Relaxed structures from a DFT study of the aqueous half-reaction [CrF3(H2O)3] + e⁻ ⇌ [CrF3(H2O)2]⁻ + H2O

They can include metastable forms and fragments. Learned potentials proposed many of the starting structures.

A dissolved species (1 Cr, 3 F, 2 H and 1 O atoms, charge -1, quintet), relaxed in B3LYP-D4 in a continuum of water:
7
pbc="F F F"
Cr 0.697 -0.38 0.089
F 0.291 -0.438 1.986
F 2.47 -1.107 0.319
F 0.872 -0.239 -1.839
O -1.253 0.384 -0.17
H -1.655 0.859 0.576
H -1.423 0.921 -0.961

A dissolved species (1 Cr, 3 F, 4 H and 2 O atoms, charge -1, quintet), relaxed in B3LYP-D4 in a continuum of water:
10
pbc="F F F"
Cr 0.596 0.901 0.19
F -0.186 1.699 -1.416
F 0.264 2.478 1.286
F 1.526 -0.05 1.623
O -1.612 -0.259 0.77
O 1.155 -0.729 -1.069
H -2.142 -0.422 -0.026
H 1.259 -1.597 -0.647
H -1.465 -1.142 1.145
H 0.605 -0.878 -1.856

A dissolved species (1 Cr, 3 F, 2 H and 1 O atoms, charge -1, quintet), relaxed in B3LYP-D4 in a continuum of water:
7
pbc="F F F"
Cr -0.324 0.502 -0.53
F 0.406 -0.694 -1.873
F -0.954 1.547 0.979
F -1.238 1.602 -1.827
O 0.741 -0.664 0.871
H 0.398 -0.725 1.778
H 0.971 -1.568 0.602

A dissolved species (1 Cr, 3 F, 4 H and 2 O atoms, charge -1, quintet), relaxed in B3LYP-D4 in a continuum of water:
10
pbc="F F F"
Cr -0.61 0.643 0.008
F -1.597 1.36 -1.514
F 0.787 2.009 -0.097
F -1.947 -0.735 0.377
O 0.803 -0.999 -1.353
O 0.401 -0.062 1.75
H 0.25 -1.75 -1.622
H 1.08 -0.594 -2.19
H -0.151 -0.447 2.449
H 0.984 0.577 2.191

A dissolved species with 12 outer waters (1 Cr, 3 F, 28 H and 14 O atoms, charge -1, quintet), relaxed in B3LYP-D4 in a continuum of water:
46
pbc="F F F"
Cr 1.662 -0.038 -0.789
F 0.782 0.547 -2.471
F 1.492 1.763 0.008
F 2.743 -0.612 0.775
O -0.532 -0.913 -0.017
O 2.084 -1.881 -1.702
H -0.929 -1.135 -0.883
H 2.672 -2.448 -1.149
H -0.37 -1.781 0.429
H 1.311 -2.452 -1.957
O -0.345 0.164 3.635
H 0.098 0.978 3.271
H -0.392 0.311 4.591
O -1.047 2.46 -3.013
H -1.876 1.97 -2.829
H -0.338 1.791 -2.865
O 1.567 -1.694 2.912
H 2.025 -1.229 2.173
H 0.886 -1.052 3.226
O 0.101 -3.257 1.26
H 0.665 -2.774 1.921
H 0.731 -3.722 0.689
O -3.214 0.871 -2.091
H -3.016 0.987 -1.124
H -4.177 0.915 -2.183
O 0.945 2.296 2.58
H 1.19 2.062 1.654
H 0.314 3.045 2.484
O -0.05 -3.406 -2.411
H -0.378 -3.865 -1.622
H -0.678 -2.658 -2.548
O -1.339 -1.04 -2.787
H -2.115 -0.462 -2.617
H -0.561 -0.433 -2.789
O -0.618 3.274 -0.403
H -0.838 3.164 -1.358
H 0.209 2.743 -0.284
O 3.769 -2.965 0.181
H 3.37 -3.643 0.747
H 3.475 -2.103 0.566
O -2.291 1.193 0.456
H -1.673 0.428 0.438
H -1.721 1.966 0.233
O -0.898 4.384 2.082
H -1.766 4.148 2.442
H -0.93 4.103 1.139

A dissolved species with 12 outer waters (1 Cr, 3 F, 28 H and 14 O atoms, charge -1, quintet), relaxed in B3LYP-D4 in a continuum of water:
46
pbc="F F F"
Cr 0.477 0.306 -0.05
F -0.441 1.325 -1.508
F 0.699 1.944 1.059
F 1.377 -0.817 1.373
O -1.988 -0.001 0.956
O 0.256 -1.477 -1.123
H -2.453 -0.098 0.097
H 0.096 -2.267 -0.558
H -2.059 -0.857 1.434
H -0.218 -1.597 -1.985
O 2.733 0.822 -1.115
H 3.327 0.319 -0.518
H 2.784 0.372 -1.988
O -3.041 1.931 2.545
H -2.738 1.202 1.943
H -3.682 1.515 3.141
O 0.163 0.79 -3.973
H -0.084 1.504 -4.579
H -0.062 1.1 -3.054
O -0.402 2.034 3.479
H -1.361 2.073 3.266
H 0.034 2.047 2.592
O -2.884 0.284 -1.651
H -2.814 -0.513 -2.198
H -1.989 0.7 -1.702
O 3.985 -0.613 0.961
H 3.04 -0.777 1.199
H 4.34 -1.483 0.726
O 1.285 4.203 -0.175
H 1.053 3.368 0.301
H 0.951 4.912 0.393
O 0.139 -0.678 3.749
H 0.673 -0.749 2.924
H -0.112 0.278 3.766
O 2.664 -0.298 -3.668
H 2.51 -1.254 -3.618
H 1.779 0.088 -3.873
O 0.233 -3.245 0.981
H 0.8 -2.486 1.24
H -0.578 -3.091 1.511
O -1.799 -2.196 2.617
H -2.491 -2.515 3.215
H -1.168 -1.665 3.172
O -0.766 -1.749 -3.616
H -1.716 -1.861 -3.772
H -0.555 -0.832 -3.913

A dissolved species with 12 outer waters (1 Cr, 3 F, 26 H and 13 O atoms, charge -1, quintet), relaxed in B3LYP-D4 in a continuum of water:
43
pbc="F F F"
Cr 1.07 0.855 0.28
F 1.999 0.179 -1.323
F 1.208 -0.921 1.119
F 1.07 2.693 -0.488
O 0.224 1.643 2.038
H 0.526 1.348 2.945
H 0.211 2.633 2.034
O 0.568 -0.007 -3.542
H 1.134 0.093 -2.736
H -0.148 -0.606 -3.236
O 0.422 -1.749 3.516
H -0.528 -1.888 3.296
H 0.799 -1.477 2.644
O 0.909 0.731 4.443
H 0.679 -0.216 4.24
H 0.267 1.015 5.111
O 0.363 4.288 1.463
H -0.495 4.704 1.29
H 0.622 3.855 0.611
O -0.461 -2.84 0.237
H 0.2 -2.155 0.489
H -0.775 -2.564 -0.65
O -1.305 -1.665 -2.213
H -1.435 -0.868 -1.633
H -2.181 -1.877 -2.569
O -1.249 0.509 -0.666
H -1.314 1.279 -1.271
H -1.857 0.664 0.091
O -2.372 0.712 1.825
H -1.5 1.122 2.04
H -3.047 1.313 2.173
O 2.8 -2.345 -1.832
H 2.627 -2.356 -2.797
H 2.515 -1.443 -1.562
O 2.166 -2.014 -4.612
H 1.578 -2.697 -4.968
H 1.563 -1.278 -4.341
O -2.127 -2.044 2.34
H -2.289 -1.09 2.179
H -1.646 -2.354 1.537
O -0.615 2.462 -2.568
H -0.24 1.702 -3.06
H 0.062 2.655 -1.877

A dissolved species with 12 outer waters (1 Cr, 3 F, 26 H and 13 O atoms, charge -1, quintet), relaxed in B3LYP-D4 in a continuum of water:
43
pbc="F F F"
Cr -0.021 -0.637 0.531
F -0.189 -1.549 -1.245
F -1.086 -2.076 1.405
F 1.133 0.797 -0.279
O 0.133 0.356 2.376
H -0.689 0.377 2.939
H 0.393 1.3 2.243
O 3.072 0.25 -2.045
H 2.909 -0.709 -2.174
H 2.414 0.486 -1.349
O 0.97 2.825 1.462
H 0.156 3.224 1.087
H 1.234 2.195 0.756
O -1.813 0.089 -2.597
H -1.222 -0.597 -2.205
H -1.238 0.887 -2.622
O 2.252 -1.984 0.94
H 2.376 -2.27 0.012
H 1.823 -2.745 1.387
O -3.37 -1.615 2.58
H -2.529 -1.861 2.113
H -3.581 -2.373 3.144
O -2.207 0.753 0.153
H -2.271 0.538 -0.802
H -1.967 1.703 0.161
O 0.645 -3.866 2.262
H 0.509 -4.702 1.792
H -0.091 -3.276 1.961
O 2.187 -2.397 -1.882
H 2.191 -3.196 -2.429
H 1.233 -2.151 -1.751
O 2.123 1.963 -3.969
H 1.879 1.471 -4.767
H 2.507 1.284 -3.356
O -0.036 2.223 -2.217
H 0.397 1.688 -1.511
H 0.652 2.278 -2.92
O -1.306 3.443 -0.087
H -1.89 4.205 -0.219
H -0.899 3.257 -0.963
O -2.13 0.459 3.836
H -2.66 -0.298 3.477
H -1.992 0.252 4.772

A dissolved species with 12 outer waters (1 Cr, 3 F, 30 H and 15 O atoms, charge -1, quintet), relaxed in B3LYP-D4 in a continuum of water:
49
pbc="F F F"
Cr -0.171 -0.235 -0.019
F -0.673 -2.072 0.543
F -2.04 0.38 0.214
F 0.422 1.593 -0.495
O 0.43 0.15 3.654
O -0.343 -0.725 -2.429
O 1.802 -0.922 0.036
H 1.162 0.694 3.286
H 0.581 -0.774 3.347
H 0.566 -0.741 -2.818
H -0.69 -1.64 -2.42
H 1.932 -1.707 0.59
H 2.562 -0.299 0.243
O -2.046 1.011 2.816
H -1.156 0.683 3.098
H -2.108 0.771 1.861
O 2.637 1.819 -1.837
H 1.759 1.816 -1.372
H 2.713 2.685 -2.264
O 3.744 0.804 0.513
H 3.344 1.279 1.28
H 3.535 1.347 -0.278
O -1.661 3.69 2.717
H -1.843 2.714 2.804
H -1.539 4.004 3.626
O 0.722 3.511 1.312
H -0.121 3.612 1.814
H 0.535 2.835 0.617
O -1.931 -2.942 -1.64
H -1.473 -2.765 -0.784
H -2.643 -2.255 -1.66
O 2.39 1.895 2.644
H 2.878 2.373 3.331
H 1.789 2.57 2.217
O 0.543 -2.504 2.839
H 1.414 -2.877 2.642
H 0.09 -2.423 1.962
O -2.392 0.625 -3.638
H -1.579 0.176 -3.296
H -2.498 0.3 -4.544
O 2.199 -0.417 -3.396
H 2.434 0.393 -2.879
H 2.809 -1.1 -3.079
O -3.679 -0.775 -1.546
H -3.4 -0.296 -2.356
H -3.142 -0.341 -0.838
O -2.873 -5.502 -1.899
H -2.529 -4.578 -1.814
H -2.464 -5.842 -2.708

A dissolved species with 12 outer waters (1 Cr, 3 F, 30 H and 15 O atoms, charge -1, quintet), relaxed in B3LYP-D4 in a continuum of water:
49
pbc="F F F"
Cr -0.191 0.366 -0.417
F -1.225 -1.348 -0.131
F -1.731 1.429 0.331
F 0.832 2.001 -0.795
O 1.105 0.37 1.818
O -1.066 0.539 -2.883
O 1.438 -0.819 -1.132
H 2.005 0.089 1.56
H 0.786 -0.227 2.536
H -0.253 0.282 -3.362
H -1.642 -0.255 -2.888
H 1.233 -1.787 -1.078
H 2.256 -0.678 -0.58
O -2.11 -2.148 2.201
H -1.782 -1.939 1.291
H -2.482 -3.042 2.159
O 2.696 2.256 -2.579
H 1.973 2.203 -1.895
H 2.485 1.51 -3.175
O 4.758 1.632 -0.935
H 4.052 1.859 -1.6
H 5.507 1.309 -1.459
O 3.51 -0.288 0.492
H 4.044 0.398 0.007
H 4.12 -1.013 0.693
O 1.577 -0.071 -3.76
H 1.637 -0.458 -2.853
H 1.894 -0.759 -4.364
O 0.442 -3.325 -0.794
H 0.161 -3.757 -1.615
H -0.321 -2.765 -0.523
O -3.353 0.379 2.243
H -2.79 0.757 1.529
H -3.081 -0.563 2.279
O -0.159 -1.013 3.838
H -0.817 -1.531 3.323
H -0.657 -0.203 4.101
O -3.839 1.749 -1.281
H -4.603 1.628 -0.698
H -3.058 1.635 -0.69
O -2.71 -1.671 -2.338
H -2.226 -1.646 -1.481
H -2.455 -2.513 -2.744
O -1.668 1.318 4.268
H -2.371 0.997 3.656
H -1.14 1.912 3.685
O -0.276 2.719 2.279
H 0.405 2.016 2.182
H -0.912 2.466 1.577
